Relaxed surfaces of InSi2Bi (I-42d)

Miller indices refer to the conventional cell with roughly a = 6.1 Å, c = 12.2 Å. A slab's termination, or an adsorbate's site, needn't be the most stable one. Unless it was free, the lattice is the bulk crystal's, which may come from another functional.

A (213) slab (20 Bi, 20 In and 40 Si atoms), relaxed in r2SCAN+rVV10 with the first 30 atoms held:
80
Lattice="14.3683 0 0 5.23 14.071 0 0 0 25.585" pbc="T T F"
Si 2.558 5.755 10.707
Si 5.173 12.791 10.707
In 14.368 5.334 10.959
In 16.983 12.37 10.959
Si 3.21 1.435 11.181
Si 5.824 8.471 11.181
In 0.651 1.088 11.528
In 3.266 8.124 11.528
Si 6.585 4.185 11.781
Si 9.2 11.22 11.781
Bi 3.918 3.878 12.097
Bi 6.533 10.913 12.097
Si 7.236 0.013 12.445
Si 9.851 7.048 12.445
Bi 7.184 6.668 12.666
Bi 9.799 13.703 12.666
Si 10.394 2.843 12.982
Si 13.009 9.879 12.982
In 7.836 2.422 13.235
In 10.451 9.457 13.235
Si 13.66 5.559 13.456
Si 16.275 12.594 13.456
In 11.102 5.211 13.804
In 13.717 12.247 13.804
Si 14.42 1.272 14.057
Si 17.035 8.308 14.057
Bi 11.753 0.966 14.373
Bi 14.368 8.001 14.373
Si 3.319 4.136 14.721
Si 5.934 11.172 14.721
Bi 14.918 1.613 7.997
Bi 17.491 8.696 8.016
Si 12.949 8.804 7.995
Si 11.359 0.844 8.073
Si 10.29 2.875 8.453
Bi 3.666 4.564 8.474
Bi 6.47 11.735 8.49
Si 3.203 1.781 8.821
Si 5.699 9.045 8.815
Bi 14.769 12.921 8.826
In 7.16 6.929 9.024
In 10.542 9.354 8.951
In 10.25 13.929 9.1
In 7.849 2.578 9.262
Si 13.073 6.962 9.322
Si 6.217 4.551 9.423
Si 9.101 11.552 9.423
Bi 11.052 5.103 9.865
Si 7.479 0.155 10.071
Si 13.896 2.909 10.091
Si 9.501 7.252 10.096
Si 16.475 9.931 10.095
Bi 13.792 9.991 10.318
Bi 11.587 1.643 10.745
Bi 15.026 3.77 14.839
Bi 17.668 10.835 14.874
Si 9.389 13.885 15.326
Si 6.514 6.87 15.381
In 6.904 13.447 15.46
In 4.857 2.289 15.622
In 3.93 6.519 15.573
In 7.477 9.265 15.653
Si 7.357 2.846 15.772
Si 10.042 9.7 15.819
Si 10.424 5.597 16.301
Si 12.996 12.632 16.289
Si 14.501 0.945 16.674
Si 16.603 8.471 16.728
Si 10.796 1.159 17.02
Bi 7.837 5.186 17.034
Bi 10.475 12.093 17.017
In 11.79 3.571 17.127
Si 14.062 8.171 17.087
In 14.515 10.794 17.251
Si 14.373 3.201 17.435
In 17.77 13.341 17.434
Bi 8.192 0.941 17.495
Bi 11.23 7.885 17.483
In 15.659 5.779 17.601
Si 17.127 10.714 17.568

A (001) slab (6 Bi, 6 In and 12 Si atoms), relaxed in r2SCAN+rVV10 with the first 12 atoms held:
24
Lattice="6.126 0 0 0 6.126 0 0 0 31.3166" pbc="T T F"
Bi 3.063 0 11.827
In 0 3.063 11.827
Si 4.594 1.617 13.36
Si 1.531 4.509 13.36
Bi 0 0 14.892
In 3.063 3.063 14.892
Si 1.617 1.531 16.424
Si 4.509 4.594 16.424
In 3.063 0 17.957
Bi 0 3.063 17.957
Si 4.594 1.446 19.489
Si 1.531 4.68 19.489
Si 3.428 1.421 7.028
Si 1.767 0.241 8.239
In 5.342 0.353 8.472
Bi 2.811 3.572 8.769
Si 1.542 1.636 10.211
Si 4.739 4.673 10.284
Bi 2.993 3.073 21.035
In 0.008 6.06 21.018
Si 1.609 1.331 22.616
Si 4.605 4.64 22.595
In 5.524 2.364 23.549
Bi 3.413 0.267 24.3

A (102) slab (10 Bi, 10 In and 20 Si atoms), relaxed in r2SCAN+rVV10 with the first 16 atoms held:
40
Lattice="6.126 0 0 0 17.3321 0 0 0 25.2926" pbc="T T F"
Si 1.531 13.063 11.503
Si 1.617 0.004 11.563
In 3.063 2.17 11.563
Si 1.531 4.277 11.623
Bi 3.063 6.503 11.563
Si 1.446 8.67 11.563
Bi 3.063 10.836 11.563
In 3.063 15.169 11.563
Bi 0 0.005 13.73
Si 4.594 2.232 13.669
In 0 4.338 13.73
Si 4.68 6.505 13.73
In 0 8.671 13.73
Bi 0 13.004 13.73
Si 4.509 15.171 13.73
Si 4.594 10.778 13.79
Bi 1.886 10.657 7.635
In 2.766 3.948 8.588
Si 3.012 6.823 8.801
In 4.896 8.6 8.866
Si 3.186 13.58 9.036
Si 4.091 11.267 9.082
In 0.418 12.882 9.147
Bi 0.183 0.048 9.152
Si 1.317 8.501 9.193
Bi 6.114 4.585 9.398
Si 4.957 15.013 9.414
Si 4.715 2.299 9.554
In 2.61 10.669 15.523
Si 1.733 4.251 15.689
Si 1.455 8.419 15.894
In 3.055 15.098 15.901
Bi 3.274 2.014 16.028
Bi 3.29 6.45 16.087
Si 1.492 12.976 16.053
Si 1.113 16.916 16.194
In 5.938 3.066 17.056
Si 5.359 15.829 17.145
Bi 5.601 13.271 17.737
Si 6.081 0.544 17.981

A (107) slab (14 Bi, 14 In and 28 Si atoms), relaxed in r2SCAN+rVV10 with the first 21 atoms held:
56
Lattice="6.126 0 0 -3.063 22.3 0 0 0 26.0366" pbc="T T F"
Si 4.594 5.182 11.042
In 3.063 10.102 11.229
Si -1.617 14.941 11.44
In 3.063 19.78 11.65
Si 1.531 2.4 11.837
Bi 0 7.157 12.071
Si 1.617 11.996 12.282
Bi 0 16.835 12.492
Si 1.531 21.591 12.726
In 3.063 4.212 12.913
Si 4.509 9.051 13.124
In 3.063 13.89 13.334
Si -1.531 18.81 13.521
Bi 0 1.267 13.755
Si 1.617 6.106 13.965
Bi 0 10.945 14.176
Si 1.531 15.701 14.41
In 0 20.622 14.597
Si 4.509 3.161 14.807
In 3.063 8 15.018
Si -1.531 12.92 15.205
Bi 2.329 12.118 7.319
Si 0.146 7.484 7.824
In 0.387 10.079 8.226
Si 4.346 1.718 8.531
Si 0.79 14.127 8.647
Bi -0.119 18.386 8.573
In 3.055 22.202 8.77
Si 1.142 5.689 8.854
Bi 3.732 6.609 8.923
Si -1.071 15.735 9.049
Si 4.163 11.038 9.097
In 2.548 15.744 9.546
Si -1.39 20.541 9.775
Si 1.48 7.947 9.9
In -0.113 3.264 9.992
Bi -0.334 12.744 10.597
Si 1.578 17.932 10.569
Bi 3.155 0.442 10.746
Bi 2.936 17.751 15.424
Bi 0.046 4.922 15.851
Si 1.499 0.402 16.005
Si 1.636 9.943 16.176
In -0.07 14.826 16.275
Si 1.342 19.637 16.671
In 3.594 1.952 16.894
Si 4.407 6.784 16.961
Si 2.367 14.383 17.099
Bi 3.349 11.803 17.303
Si -2.127 16.043 17.303
Si 0.089 1.604 17.577
In 0.597 7.944 17.631
Si 1.637 3.558 17.688
Bi -2.726 21.019 17.898
In -0.784 18.439 18.051
Bi 2.584 5.951 18.867

A (312) slab (12 Bi, 12 In and 24 Si atoms), relaxed in r2SCAN+rVV10 with the first 20 atoms held:
48
Lattice="7.5058 0 0 -2.4939 16.5917 0 0 0 25.4915" pbc="T T F"
Si -1.208 16.205 10.822
Si 2.47 3.845 10.873
Si 5.045 11.994 10.924
Si 3.723 7.93 10.976
Bi 1.253 1.886 12.284
In 2.506 6.034 12.284
In 3.759 10.182 12.284
Bi 5.012 14.33 12.284
Si 1.292 10.926 12.669
Si 2.476 15.158 12.72
Si 6.223 2.651 12.823
Si 0.039 6.715 12.771
In 5.006 0.755 14.131
In 6.259 4.903 14.131
Bi 0.006 9.051 14.131
Bi 1.259 13.199 14.131
Si 3.792 5.647 14.516
Si 2.539 1.436 14.619
Si 4.976 9.879 14.567
Si -1.277 13.964 14.67
In 1.073 4.928 8.457
Bi 2.696 8.904 8.569
Bi 3.692 12.085 8.605
Si 2.312 2.611 8.709
Si -0.009 9.29 8.743
Si 4.635 1.273 8.812
Si 5.789 5.418 8.82
In -0.057 1.144 9.026
Si 3.418 6.24 9.188
Si 1.608 13.279 9.66
In 0.016 11.354 10.396
In 1.397 15.817 10.355
Bi 5.125 3.322 10.51
Bi -1.118 7.493 10.483
In 5.172 12.019 16.006
In -1.413 16.352 16.005
Bi 2.78 3.675 16.144
Bi 4.007 7.836 16.141
Si -0.033 4.084 16.358
Si 2.741 12.837 16.393
Si 6.078 0.335 16.466
Si 1.415 8.766 16.477
In 0.222 6.53 17.002
In 0.984 11.21 17.421
Si -0.154 14.616 17.472
Bi 5.711 2.655 17.743
Bi 2.49 14.96 18.005
Si -1.014 12.612 18.212
